Relaxed structures: Im-3m W(110) on P6/mmm TiB2(10-11)

11 cells of W(110) on 6 of TiB2(10-11), with [1-10] along [2-1-1-3]; the film is strained by −0.2% and −2.7% in the plane and +1.2% along its normal. The learned potential PET-MAD placed the film on the substrate, for up to three pairs of terminations. DFT then relaxed up to 6 Å on each side of the interface, with the rest of the substrate held and the rest of the film rigid, and the same atoms of each slab alone.

The interface (B72Ti36W66), relaxed in r2SCAN+rVV10:
174
Lattice="1.5132 4.151 0 -16.6453 4.151 0 0 0 38.4" pbc="T T F"
B -6.051 1.766 7.268
B -3.024 1.766 7.268
B 0.002 1.766 7.268
B -13.617 5.918 7.268
B -10.591 5.918 7.268
B -7.564 5.918 7.268
Ti -15.131 4.227 7.571
Ti -12.105 4.227 7.571
Ti -9.079 4.227 7.571
Ti -6.052 4.227 7.571
Ti -3.026 4.227 7.571
Ti 0.001 4.227 7.571
B -7.564 2.393 7.731
B -4.538 2.393 7.731
B -1.512 2.393 7.731
B -15.13 6.544 7.731
B -12.104 6.544 7.731
B -9.078 6.544 7.731
B -13.618 3.48 9.209
B -10.592 3.48 9.209
B -7.565 3.48 9.209
B -4.539 3.48 9.209
B -1.513 3.48 9.209
B -15.132 7.631 9.209
Ti -6.053 1.687 9.574
Ti -3.026 1.687 9.574
Ti 0 1.687 9.574
Ti -13.619 5.838 9.574
Ti -10.592 5.838 9.574
Ti -7.566 5.838 9.574
B -15.132 4.04 9.88
B -12.106 4.04 9.88
B -9.08 4.04 9.88
B -6.053 4.04 9.88
B -3.027 4.04 9.88
B 0 4.04 9.88
B -1.513 0.982 11.253
B -15.132 5.133 11.253
B -12.105 5.133 11.253
B -9.079 5.133 11.253
B -6.053 5.133 11.253
B -3.026 5.133 11.253
Ti -10.592 3.337 11.576
Ti -7.566 3.337 11.576
Ti -4.54 3.337 11.576
Ti -1.513 3.337 11.576
Ti -15.132 7.488 11.576
Ti -12.106 7.488 11.576
B -6.053 1.538 11.915
B -3.026 1.538 11.915
B 0 1.538 11.915
B -13.619 5.689 11.915
B -10.593 5.689 11.915
B -7.566 5.689 11.915
B -9.079 2.641 13.27
B -6.053 2.641 13.27
B -3.026 2.641 13.27
B 0 2.641 13.27
B -13.619 6.792 13.27
B -10.592 6.792 13.27
Ti -1.511 0.847 13.594
Ti -15.125 4.991 13.598
Ti -12.112 4.984 13.614
Ti -9.084 4.983 13.618
Ti -6.047 4.99 13.619
Ti -3.025 5.002 13.615
B -10.603 3.184 13.939
B -1.513 3.208 13.931
B -15.13 7.347 13.921
B -12.106 7.334 13.937
B -7.56 3.19 13.952
B -4.533 3.2 13.959
B 0.011 0.149 15.256
B -13.629 4.276 15.279
B -10.618 4.267 15.3
B -7.569 4.283 15.318
B -4.517 4.316 15.32
B -1.501 4.319 15.277
Ti -9.091 2.469 15.621
Ti 0.019 2.498 15.622
Ti -6.032 2.507 15.701
Ti -3 2.528 15.67
Ti -13.631 6.63 15.661
Ti -10.62 6.609 15.674
B -1.495 0.719 15.921
B -15.122 4.833 15.945
B -12.142 4.819 15.98
B -9.115 4.814 15.986
B -6.035 4.84 16.019
B -2.987 4.893 16.001
B -1.481 1.791 17.33
B -4.474 1.891 17.411
B -15.147 5.922 17.37
B -12.18 5.91 17.381
B -6.032 5.952 17.41
Ti -0.007 0.017 17.522
B -9.146 5.857 17.454
Ti -10.684 4.048 17.607
Ti -13.626 4.084 17.614
Ti -7.633 4.164 17.638
Ti -4.441 4.197 17.646
Ti -1.395 4.174 17.578
B -9.111 2.374 17.787
B 0 2.346 17.925
B -13.707 6.578 18.029
B -2.892 2.459 18.079
B -10.683 6.38 18.118
B -6.042 2.386 18.163
W -1.35 1.391 19.739
W -12.638 5.937 19.844
W -4.286 2.353 19.889
W 0.931 2.884 19.887
W -15.016 4.389 19.885
W -7.678 6.382 19.901
W -2.158 3.931 20.021
W -9.8 4.879 19.982
W -12.036 3.371 20.068
W -6.962 3.599 20.092
W -4.949 5.106 20.087
W 0.188 0.799 22.124
W -0.506 3.42 22.136
W -2.719 1.875 22.19
W -13.555 3.877 22.179
W -3.412 4.526 22.243
W -11.334 5.394 22.238
W -14.235 6.478 22.157
W -10.64 2.749 22.254
W -5.598 3.035 22.284
W -8.467 4.242 22.262
W -6.279 5.713 22.286
W -1.244 1.357 24.436
W 0.948 2.88 24.431
W -4.13 2.478 24.482
W -12.124 3.295 24.481
W -7.027 3.639 24.508
W -1.931 3.987 24.471
W -15.013 4.402 24.451
W -9.92 4.801 24.491
W -4.825 5.132 24.499
W -12.812 5.929 24.452
W -7.718 6.3 24.5
W 0.195 0.811 26.732
W -2.694 1.943 26.732
W -10.673 2.698 26.732
W -5.583 3.075 26.732
W -0.493 3.452 26.732
W -13.561 3.83 26.732
W -8.472 4.207 26.732
W -3.382 4.584 26.732
W -11.36 5.339 26.732
W -6.271 5.716 26.732
W -14.249 6.471 26.732
W -1.247 1.375 28.982
W -4.136 2.507 28.982
W 0.954 2.885 28.982
W -12.115 3.262 28.982
W -7.025 3.639 28.982
W -1.935 4.017 28.982
W -15.004 4.394 28.982
W -9.914 4.771 28.982
W -4.824 5.149 28.982
W -12.803 5.904 28.982
W -7.713 6.281 28.982
W 0.201 0.806 31.163
W -2.688 1.938 31.163
W -10.666 2.693 31.163
W -5.577 3.07 31.163
W -0.487 3.447 31.163
W -13.555 3.825 31.163
W -8.465 4.202 31.163
W -3.376 4.579 31.163
W -11.354 5.334 31.163
W -6.264 5.712 31.163
W -14.243 6.466 31.163

The strained slab of Im-3m W(110) alone (W66), relaxed in r2SCAN+rVV10:
66
Lattice="1.5132 4.151 0 -16.6453 4.151 0 0 0 25.6" pbc="T T F"
W -1.227 1.363 7.215
W -4.116 2.495 7.215
W 0.974 2.872 7.215
W -12.095 3.249 7.215
W -7.005 3.627 7.215
W -1.915 4.004 7.215
W -14.984 4.381 7.215
W -9.894 4.759 7.215
W -4.804 5.136 7.215
W -12.783 5.891 7.215
W -7.693 6.268 7.215
W 0.215 0.797 9.407
W -2.674 1.93 9.407
W -10.652 2.684 9.407
W -5.562 3.062 9.407
W -0.473 3.439 9.407
W -13.541 3.816 9.407
W -8.451 4.194 9.407
W -3.361 4.571 9.407
W -11.34 5.326 9.407
W -6.25 5.703 9.407
W -14.229 6.458 9.407
W -1.23 1.364 11.678
W -4.119 2.496 11.678
W 0.971 2.873 11.678
W -12.098 3.251 11.678
W -7.008 3.628 11.678
W -1.918 4.005 11.678
W -14.987 4.383 11.678
W -9.897 4.76 11.678
W -4.807 5.138 11.678
W -12.786 5.892 11.678
W -7.696 6.27 11.678
W 0.214 0.798 13.932
W -2.675 1.93 13.932
W -10.654 2.685 13.932
W -5.564 3.062 13.932
W -0.474 3.44 13.932
W -13.543 3.817 13.932
W -8.453 4.194 13.932
W -3.363 4.572 13.932
W -11.342 5.326 13.932
W -6.252 5.704 13.932
W -14.231 6.458 13.932
W -1.229 1.363 16.183
W -4.117 2.495 16.183
W 0.973 2.872 16.183
W -12.096 3.249 16.183
W -7.006 3.627 16.183
W -1.916 4.004 16.183
W -14.985 4.381 16.183
W -9.895 4.759 16.183
W -4.805 5.136 16.183
W -12.784 5.891 16.183
W -7.694 6.268 16.183
W 0.22 0.793 18.363
W -2.669 1.925 18.363
W -10.648 2.68 18.363
W -5.558 3.057 18.363
W -0.468 3.435 18.363
W -13.537 3.812 18.363
W -8.447 4.189 18.363
W -3.357 4.567 18.363
W -11.335 5.321 18.363
W -6.246 5.699 18.363
W -14.224 6.454 18.363
